Relaxed crystal structures

Ba2Ca2Bi3 (C2/m), relaxed in r2SCAN+rVV10:
{"group": "C2/m", "cell": {"a": 18.502, "b": 5.262, "c": 14.513, "beta": 127.23}, "sites": [["Ba", "4i", 0.1109, 0, 0.4626], ["Ba", "4i", 0.2302, 0, 0.8236], ["Ca", "4i", 0.0917, 0, 0.1641], ["Ca", "4i", 0.4439, 0, 0.1743], ["Bi", "4i", 0.1312, 0, 0.9784], ["Bi", "4i", 0.3464, 0, 0.6847], ["Bi", "4i", 0.4141, 0, 0.3756]]}

Ba2YGaTe5 (Cmc21), relaxed in r2SCAN+rVV10:
{"group": "Cmc2_1", "cell": {"a": 4.467, "b": 20.16, "c": 14.149}, "sites": [["Ba", "4a", 0, 0.1215, 0], ["Ba", "4a", 0, 0.1268, 0.3612], ["Y", "4a", 0, 0.204, 0.6625], ["Ga", "4a", 0, 0.4405, 0.2609], ["Te", "4a", 0, 0.0439, 0.653], ["Te", "4a", 0, 0.2969, 0.0175], ["Te", "4a", 0, 0.3126, 0.3168], ["Te", "4a", 0, 0.3518, 0.6795], ["Te", "4a", 0, 0.4984, 0.9207]]}

LiBaYTe3 (Cmcm), relaxed in r2SCAN+rVV10:
{"group": "Cmcm", "cell": {"a": 4.524, "b": 14.853, "c": 11.422}, "sites": [["Li", "4c", 0, 0.4712, 0.25], ["Ba", "4c", 0, 0.75, 0.25], ["Y", "4a", 0, 0, 0], ["Te", "4c", 0, 0.0733, 0.25], ["Te", "8f", 0, 0.3631, 0.0564]]}

Ba3Si2As4 (C2/c), relaxed in r2SCAN+rVV10:
{"group": "C2/c", "cell": {"a": 9.566, "b": 17.481, "c": 7.718, "beta": 122.58}, "sites": [["Ba", "4e", 0, 0.0565, 0.25], ["Ba", "4e", 0, 0.5659, 0.25], ["Ba", "4e", 0, 0.8097, 0.25], ["Si", "8f", 0.148, 0.3186, 0.3435], ["As", "8f", 0.2394, 0.4276, 0.2545], ["As", "8f", 0.2455, 0.198, 0.2945]]}
